Relaxed surfaces of Al2BeO4 (Pnma)

Miller indices refer to the conventional cell with roughly a = 9.4 Å, b = 5.5 Å, c = 4.4 Å. A slab's termination, or an adsorbate's site, needn't be the most stable one. Unless it was free, the lattice is the bulk crystal's, which may come from another functional.

A (111) slab (32 Al, 16 Be and 64 O atoms), relaxed in r2SCAN with the first 44 atoms held:
112
Lattice="7.0364 0 0 2.7793 10.0125 0 0 0 27.5436" pbc="T T F"
Be 7.175 8.821 11.326
O 4.165 6.179 11.863
O 6.389 1.119 12.008
O 5.175 3.575 12.043
O 3.124 8.822 12.029
Al 4.597 1.719 12.126
Al 3.518 4.415 12.216
Al 5.958 6.713 12.16
Al 4.908 9.422 12.216
Al 1.079 2.118 12.272
Al 2.439 7.112 12.306
O 3.912 0.009 12.403
O 1.861 5.256 12.389
O 7.683 7.711 12.424
O 2.871 2.652 12.569
Be 6.898 0.01 13.105
O 5.379 8.077 13.421
O 1.348 0.566 13.522
Be 7.914 4.858 13.539
O 7.431 3.246 13.587
O 6.427 5.551 13.579
Al 5.647 3.825 13.831
Al 7.036 8.831 13.831
O 4.866 2.098 14.083
Be 3.379 2.792 14.123
O 3.863 4.403 14.076
O 2.909 7.084 14.14
O 8.693 9.585 14.241
Be 4.396 7.639 14.557
O 8.422 4.997 15.093
O 6.389 9.95 15.239
O 2.396 2.393 15.273
O 7.381 7.64 15.26
Al 1.818 0.537 15.357
Al 7.775 3.234 15.446
Al 3.178 5.531 15.39
Al 9.165 8.24 15.446
Al 5.336 0.936 15.502
Al 6.696 5.93 15.536
O 6.118 4.074 15.619
O 3.912 8.84 15.633
O 4.904 6.53 15.654
O 7.128 1.47 15.799
Be 6.898 8.841 16.336
O 1.245 0.474 6.853
Al 2.601 1.147 7.574
O 4.227 1.933 7.73
O 8.57 9.3 7.714
Be 3.037 9.804 7.784
O 6.93 7.321 8.678
Al 4.987 0.561 8.752
O 7.819 4.675 8.774
O 5.931 9.922 8.816
O 2.103 2.315 8.889
Al 6.299 5.659 9.037
Al 8.589 7.994 8.997
Al 7.403 2.911 9.138
O 4.676 6.437 9.068
O 3.512 8.863 9.136
O 6.656 1.273 9.158
Al 3.922 3.1 9.207
Al 5.282 8.187 9.18
O 5.605 3.817 9.328
Be 2.693 1.092 9.932
Be 3.681 6.04 10.191
O 2.173 6.721 10.236
O 8.159 9.295 10.208
O 4.132 1.69 10.326
O 3.18 4.413 10.291
Al 0.004 0.018 10.532
Al 1.4 5.027 10.512
O 7.634 3.303 10.919
Be 6.147 4.021 10.924
O 6.639 5.583 10.873
O 1.653 0.744 11.013
O 5.7 8.249 10.953
O 3.664 4.347 16.746
O 2.601 6.881 16.681
O 8.377 9.409 16.74
O 4.664 2.08 16.842
Be 5.166 3.651 16.781
Al 2.893 2.588 17.047
Al 4.244 7.676 17.057
O 2.097 0.915 17.326
Be 0.599 1.584 17.328
O 1.11 3.2 17.253
O 5.882 8.421 17.427
O 7.106 5.9 17.536
Be 8.669 6.505 17.96
O 6.64 1.226 18.434
O 5.625 3.885 18.363
Al 7.544 4.292 18.547
Al 3.794 4.789 18.515
O 3.596 8.76 18.466
O 4.584 6.429 18.634
Al 8.849 9.366 18.636
Al 6.469 7.281 18.684
Al 5.022 2.116 18.776
O 2.102 5.258 18.812
O 8.164 7.715 18.849
O 3.349 2.964 18.893
Al 5.333 9.832 18.855
O 4.318 0.341 19.073
Be 4.228 7.745 19.485
Be 2.176 2.489 19.809
O 5.575 8.269 19.932
O 7.85 3.183 19.955
O 1.881 1.001 20.081
Al 7.151 1.442 20.208
Be 5.05 0.516 20.5
O 9.156 9.778 20.472
O 5.428 2.017 20.569

A (121) slab (40 Al, 20 Be and 80 O atoms), relaxed in r2SCAN:
140
Lattice="10.3911 0 0 -3.7641 9.696 0 0 0 25.4338" pbc="T T F"
O 1.086 6.89 6.879
O 1.059 1.104 7.201
O -0.894 3.265 7.358
O -1.293 6.065 7.476
Be -0.204 7.196 7.646
O 5.703 6.389 7.705
O 7.111 1.61 7.774
Be 0.145 2.166 7.829
O 6.948 4.253 7.988
Al 7.436 5.933 7.966
Be 5.603 1.635 8.055
Al 2.187 6.363 8.064
O 5.158 9.136 8.145
Al -0.221 4.71 8.176
Al 5.222 4.708 8.241
Al 1.836 0.091 8.274
Al 3.396 9.577 8.265
O 5.297 0.166 8.397
O 3.33 4.918 8.404
O 4.727 2.884 8.503
Be 5.001 7.617 8.456
Al 8.112 2.895 8.568
O 3.258 7.67 8.565
O -0.817 8.379 8.691
O 1.111 3.293 8.819
Al 2.858 2.986 8.947
O 0.862 5.89 9.164
O 2.854 1.186 9.306
O 9.513 1.751 9.415
O -1.216 4.27 9.646
O 7.575 6.477 9.662
O -2.918 9.36 9.749
Al 0.515 9.583 9.876
Al 5.622 9.661 9.885
O 7.447 0.028 10.089
O 5.264 4.94 10.084
Be 3.637 5.014 10.142
O 5.19 7.642 10.187
O 7.057 2.73 10.326
Al -0.015 3.066 10.388
Al -1.865 7.927 10.379
Al 5.244 3.102 10.478
Be -1.852 5.401 10.473
Al 3.363 7.952 10.454
Be 1.882 0.735 10.58
O 3.35 3.489 10.635
O 1.44 8.173 10.697
Be 6.812 1.216 10.844
O 5.112 1.265 10.857
O 2.953 6.17 10.887
Al 0.98 6.199 10.967
Al 6.174 6.321 11.027
O -0.832 6.538 11.139
O 1.182 1.917 11.303
O -0.939 9.32 11.269
O 0.904 4.4 11.499
O 7.591 5.056 11.741
O 9.498 0.118 11.825
O 7.357 7.588 11.864
O -1.067 2.942 12.032
Al 2.293 3.206 12.244
Al 7.504 3.243 12.223
O 5.564 3.332 12.299
O 3.388 8.233 12.321
Be 1.703 8.282 12.316
O 7.069 1.297 12.465
O 5.184 6.044 12.601
Al 0 1.545 12.717
Al 5.196 1.545 12.717
Al -1.882 6.393 12.717
Al 3.314 6.393 12.717
Be 6.675 8.757 12.654
Be -0.048 4.028 12.78
O 1.443 6.741 12.833
O 3.322 1.792 12.969
Be 4.924 4.504 13.118
O 3.239 4.552 13.113
O 1.063 9.454 13.135
Al -0.877 9.543 13.21
Al 4.334 9.58 13.19
O 1.067 0.147 13.402
O 0.893 2.972 13.609
O -0.73 5.197 13.57
O -0.964 7.729 13.693
O 5.723 8.385 13.934
O 9.209 1.172 14.131
O 7.567 3.465 14.164
O 7.459 6.247 14.295
Al 0.454 6.465 14.406
O 3.675 6.615 14.547
Al 5.647 6.586 14.466
O 5.279 1.825 14.577
Be 3.579 1.873 14.59
O 5.187 4.613 14.737
O 3.278 9.297 14.799
Be 8.509 2.355 14.854
Al 0.015 0.023 15.046
Al 3.264 4.833 14.98
Be -1.912 7.384 14.961
Al 1.383 9.683 14.955
O 3.334 0.359 15.108
Al 8.492 4.859 15.055
O 1.437 5.144 15.247
O 2.944 3.061 15.345
Be 2.99 7.771 15.292
O 1.363 7.846 15.35
Al 1.005 3.124 15.549
Al 6.112 3.202 15.558
O -0.846 3.426 15.685
O -0.948 6.309 15.771
O -2.548 8.515 15.787
O 0.878 1.338 16.019
O 7.537 1.904 16.128
O 5.765 6.895 16.27
Al 7.533 0.103 16.486
O 5.516 9.492 16.615
O 7.444 4.407 16.743
Al 2.279 0.194 16.866
O 5.664 0.205 16.931
O 3.369 5.116 16.869
O 5.094 2.923 17.036
Be 1.626 5.168 16.978
O 3.297 7.868 17.029
Al 8.556 2.999 17.159
Al 3.231 3.209 17.169
Al 1.405 8.077 17.193
O 1.469 3.649 17.289
Al 6.849 8.075 17.258
Be 4.788 1.455 17.379
Al 4.44 6.422 17.37
O -0.321 8.532 17.446
Al -0.809 6.852 17.468
Be -0.145 0.923 17.605
O 3.28 1.48 17.66
O 0.924 6.397 17.729
Be 6.831 5.589 17.788
O -2.471 6.72 17.958
O -2.87 9.52 18.075
O 9.333 1.986 18.233
O 5.541 5.895 18.555

A (201) slab (32 Al, 16 Be and 64 O atoms), relaxed in r2SCAN with the first 42 atoms held:
112
Lattice="5.473 0 0 0 12.9091 0 0 0 26.8625" pbc="T T F"
Be 1.368 9.915 11.398
Be 4.105 0.678 11.816
O 2.822 12.569 11.928
O 5.387 12.569 11.928
O 2.822 6.073 11.972
O 5.387 6.073 11.972
Al 4.105 11.026 12.067
Al 0 7.969 12.196
Al 2.737 7.969 12.196
Al 1.368 4.913 12.325
O 0.086 9.866 12.42
O 2.651 9.866 12.42
O 0.086 3.37 12.464
O 2.651 3.37 12.464
Be 1.368 2.352 12.576
Be 4.105 6.024 12.994
O 4.105 1.242 13.402
O 4.105 7.642 13.46
O 1.368 7.942 13.464
Al 4.105 3.088 13.644
O 1.368 1.264 13.701
Al 0 0 13.807
Al 2.737 0 13.807
O 4.105 11.645 13.912
Al 1.368 9.821 13.969
O 4.105 4.967 14.149
O 1.368 5.267 14.153
O 1.368 11.667 14.211
Be 1.368 6.885 14.619
Be 4.105 10.557 15.037
O 2.822 9.539 15.149
O 5.387 9.539 15.149
O 2.822 3.044 15.193
O 5.387 3.044 15.193
Al 4.105 7.997 15.288
Al 0 4.94 15.417
Al 2.737 4.94 15.417
Al 1.368 1.883 15.546
O 0.086 6.836 15.641
O 2.651 6.836 15.641
O 0.086 0.34 15.685
O 2.651 0.34 15.685
O 4.105 7.306 6.939
O 1.368 1.304 6.951
O 1.368 7.171 7.225
O 4.105 4.865 7.416
Al 2.775 6.092 7.446
Al 5.434 6.092 7.446
Al 4.105 8.973 7.548
O 4.105 10.759 7.599
O 1.368 4.685 7.663
O 1.368 11.349 7.681
Be 1.368 0.046 7.809
Al 1.368 2.795 7.754
Be 4.105 3.762 8.543
O 2.884 2.688 8.732
O 5.325 2.688 8.732
O 2.799 9.009 8.802
O 5.41 9.009 8.802
Al 0.013 11.031 8.816
Al 2.723 11.031 8.816
Al 4.105 1.136 9.031
O 0.033 0.011 9.12
O 2.704 0.011 9.12
Al 1.368 7.887 9.097
Be 1.368 5.336 9.343
O 0.091 6.338 9.276
O 2.645 6.338 9.276
Be 4.105 9.116 9.875
O 4.105 4.275 10.201
O 4.105 10.683 10.206
O 1.368 10.976 10.212
O 1.368 4.275 10.471
Al 4.105 6.104 10.464
Al 2.745 3.046 10.614
Al 5.465 3.046 10.614
Al 1.368 12.815 10.665
O 4.105 1.791 10.75
O 4.105 7.987 10.942
O 1.368 8.273 10.94
O 1.368 1.788 10.968
Be 1.368 12.218 15.745
Be 4.105 3.012 16.178
O 4.105 4.596 16.621
O 4.105 11.138 16.633
O 1.368 4.892 16.707
Al 4.105 0.05 16.79
O 1.368 11.139 16.83
Al 2.755 9.866 17.072
Al 5.455 9.866 17.072
O 4.105 8.612 17.17
O 4.105 1.879 17.267
Al 1.368 6.752 17.302
O 1.368 2.145 17.495
O 1.368 8.623 17.499
Be 1.368 4.047 18.068
Be 4.105 7.338 18.083
O 2.876 6.467 18.349
O 5.334 6.467 18.349
Al 4.105 4.999 18.408
O 2.758 0.044 18.556
O 5.452 0.044 18.556
Al 2.833 2.048 18.567
Al 5.377 2.048 18.567
Al 1.368 11.71 18.578
O 2.74 3.811 18.814
O 5.47 3.811 18.814
Be 1.368 9.403 18.927
O 0.152 10.319 18.893
O 2.585 10.319 18.893
Be 4.105 0.165 19.365
O 4.105 1.629 19.821

A (100) slab (16 Al, 8 Be and 32 O atoms), relaxed in r2SCAN:
56
Lattice="4.4223 0 0 0 5.473 0 0 0 32.3018" pbc="T T F"
O 3.29 2.819 7.535
O 3.29 5.39 7.535
Al 2.48 1.368 7.557
Be 2.537 4.105 8.096
O 1.036 4.105 8.367
O 1.05 1.368 8.47
Al 0.027 2.805 9.072
Al 0.027 5.405 9.072
O 3.308 4.105 9.736
O 3.443 1.368 9.885
Be 1.902 1.368 10.113
O 1.118 0.102 10.668
O 1.118 2.634 10.668
Al 2.186 4.105 11.216
Al 4.379 1.368 11.668
O 3.327 2.817 12.261
O 3.327 5.392 12.261
O 1.253 4.105 12.95
Be 4.111 4.105 12.926
O 1.045 1.368 13.179
Al 2.191 2.738 13.8
Al 2.191 5.472 13.8
O 3.34 4.105 14.423
O 3.135 1.368 14.648
Be 0.278 1.368 14.673
O 1.057 0.085 15.338
O 1.057 2.651 15.338
Al 0.005 4.105 15.938
Al 2.216 1.368 16.363
O 3.269 2.822 16.964
O 3.269 5.388 16.964
Be 2.489 4.105 17.628
O 0.924 4.105 17.654
O 1.129 1.368 17.879
Al 4.402 0.001 18.502
Al 4.402 2.735 18.502
O 3.256 4.105 19.123
Be 1.9 1.368 19.376
O 3.464 1.368 19.352
O 1.116 0.081 20.041
O 1.116 2.656 20.041
Al 2.168 4.105 20.633
Al 4.397 1.368 21.086
O 3.329 2.839 21.634
O 3.329 5.371 21.634
Be 4.113 4.105 22.188
O 1.232 4.105 22.416
O 1.097 1.368 22.566
Al 2.238 0.068 23.23
Al 2.238 2.668 23.23
O 3.261 4.105 23.831
O 3.247 1.368 23.935
Be 0.326 1.368 24.206
Al 0.269 4.105 24.745
O 1.079 0.083 24.767
O 1.079 2.654 24.767

A (210) slab (24 Al, 12 Be and 48 O atoms), relaxed in r2SCAN:
84
Lattice="4.4223 0 0 0 14.4304 0 0 0 25.45" pbc="T T F"
O 3.23 4.714 6.958
Al 4.348 5.853 7.529
O 0.953 7.325 7.632
O 3.426 9.528 8.01
O 3.298 2.151 8.113
Al 2.436 3.784 8.227
Al 0.009 10.919 8.47
O 1.13 5.064 8.646
O 0.943 12.37 8.554
Be 1.843 6.567 8.787
O 3.397 6.589 8.922
Al 4.403 8.178 8.941
O 3.119 13.843 8.88
Be 0.164 13.608 9.022
Al 2.378 1.007 9.188
O 1.291 2.546 9.407
Be 4.167 2.598 9.388
O 1.006 9.744 9.417
Be 2.555 9.788 9.353
O 3.389 4.028 9.835
O 3.264 11.225 9.818
Al 2.214 12.746 10.114
O 1.047 14.385 10.104
O 1.112 7.121 10.194
Al 4.414 5.539 10.284
O 3.298 8.796 10.459
O 3.382 1.639 10.584
Al 2.212 3.069 10.97
Al 0.014 10.168 11.007
O 1.137 11.711 11.316
O 1.082 4.523 11.411
Al 2.184 7.811 11.583
O 3.281 13.438 11.569
Al 0.038 0.645 11.66
O 3.349 6.224 11.655
O 1.176 9.312 12.148
O 1.091 2.129 12.168
Be 0.308 3.536 12.529
O 3.162 3.549 12.545
Be 1.924 10.731 12.46
O 3.489 10.737 12.492
Al 0.001 12.35 12.665
Al 2.212 5.144 12.785
O 0.951 13.945 12.905
Be 2.519 13.958 12.921
O 1.278 6.757 12.958
Be 4.135 6.763 12.99
O 3.302 0.934 13.282
O 3.387 8.182 13.302
Al 2.25 2.419 13.79
O 1.137 11.27 13.795
O 1.07 4.056 13.881
Al 4.395 9.683 13.867
O 3.293 12.971 14.039
O 3.349 5.783 14.134
Al 2.225 7.326 14.443
Al 0.001 14.425 14.48
O 1.17 1.425 14.866
O 1.087 8.698 14.991
Al 2.203 11.955 15.166
O 3.258 3.109 15.346
Al 0.003 4.748 15.336
O 3.323 10.373 15.256
O 1.053 6.269 15.632
O 1.178 13.466 15.615
O 3.502 0.517 16.043
O 3.217 7.75 16.033
Be 1.956 0.466 16.062
Be 0.343 7.706 16.097
Al 0.167 2.056 16.262
Be 2.375 3.886 16.428
Al 2.192 9.316 16.509
O 1.186 10.905 16.528
O 0.908 3.651 16.57
Be 4.054 10.927 16.663
O 3.341 12.43 16.804
O 3.155 5.124 16.896
Al 2.22 6.575 16.98
Al 0.224 13.71 17.223
O 1.086 0.913 17.337
O 1.215 7.966 17.44
O 3.164 10.169 17.818
Al 2.137 11.641 17.921
O 1.019 12.78 18.492

A (211) slab (32 Al, 16 Be and 64 O atoms), relaxed in r2SCAN with the first 40 atoms held:
112
Lattice="7.0364 0 0 -1.4777 11.651 0 0 0 25.1451" pbc="T T F"
O 1.431 2.298 10.662
O 4.173 8.095 10.7
Al 5.559 4.062 10.849
Al 4.82 9.888 10.849
O 6.945 0.029 10.999
O 2.65 5.826 11.037
Be 2.918 2.716 11.216
O 3.163 10.647 11.249
Al 1.701 0.46 11.433
O 0.179 4.672 11.453
Al 5.219 0.802 11.683
O 1.696 8.384 11.842
O 5.903 2.522 11.892
O 3.426 1.346 11.963
O -0.869 7.144 12.001
Al 0.651 3.047 12.237
Be 4.681 7.799 12.231
Al -0.088 8.872 12.237
Be 2.179 9.945 12.244
O 4.912 4.747 12.512
O 0.693 10.6 12.474
O 2.435 3.571 12.583
O 5.164 9.36 12.633
Al 3.119 5.291 12.792
O 1.122 1.421 13.022
Al -0.399 5.633 13.042
O 3.697 7.097 13.226
Be 5.42 3.377 13.259
O 5.688 0.267 13.438
O 1.393 6.064 13.476
Al 2.779 2.031 13.626
Al 2.041 7.857 13.626
O -0.13 3.795 13.813
O 2.688 9.649 13.775
Be 0.139 0.685 13.992
O 0.384 8.616 14.025
O 4.436 2.641 14.229
Al 4.48 10.08 14.209
Al 0.962 10.422 14.459
O 5.953 6.353 14.618
O 1.159 7.866 6.903
O 3.747 8.853 7.026
O -0.121 5.283 7.45
Al 2.014 9.273 7.386
O 2.105 11.072 7.626
Be 4.011 7.493 7.788
O 4.324 4.142 7.913
Al 1.045 6.475 7.92
Al 5.248 9.426 7.851
O -0.203 10.171 7.925
Al 2.017 0.281 8.135
Be 5.821 4.576 8.249
O 2.689 1.966 8.253
O 0.412 1.067 8.391
O 5.433 7.741 8.355
O 2.933 6.651 8.528
Al 4.336 2.536 8.762
Al 1.037 2.734 8.944
O 1.697 4.45 9.122
O 4.459 10.44 9.091
O 6.277 3.297 9.193
Al 3.459 5.029 9.285
O 1.954 9.149 9.272
Be 6.459 0.386 9.369
Be 0.435 9.813 9.439
Al 2.68 10.947 9.407
O 4.942 0.991 9.633
O 0.674 6.785 9.729
O 5.191 5.569 9.847
O 0.905 11.353 9.893
Al 5.898 7.225 10.026
O 3.905 3.442 10.308
Al 2.393 7.591 10.276
Be 1.192 5.334 10.388
O -0.559 9.123 10.455
O 3.108 0.443 14.714
O 3.391 5.101 14.806
O -0.832 10.919 14.763
Be 1.898 5.722 14.953
Al 4.184 6.766 14.959
Be -0.584 7.878 14.99
Al 4.86 1.055 15.077
O 4.946 8.561 15.216
O 2.1 2.696 15.295
O 6.681 1.498 15.415
O 2.415 7.328 15.379
Al 0.344 3.25 15.577
Al 3.845 3.543 15.911
O 0.905 5.106 15.948
O 3.912 11.034 15.908
Be 2.627 1.389 16.161
O 5.612 4.067 16.284
Al -1.423 11.629 16.341
O 1.463 9.841 16.38
Al -0.725 5.83 16.487
O 4.086 1.803 16.575
O -0.096 7.681 16.626
Be 3.003 10.072 16.662
O 4.652 6.633 16.878
Al 1.803 7.883 16.951
Al 5.102 8.463 17.029
O 1.62 0.511 17.073
O 3.176 4.37 17.448
O 0.586 3.113 17.482
O 3.384 8.864 17.48
O -1.205 10.064 17.506
Be 3.498 5.854 17.608
Al 0.454 10.571 17.638
Be 6.312 3.849 17.7
Al 1.409 4.759 17.696
O 2.143 6.492 18
O -0.317 5.263 18.198
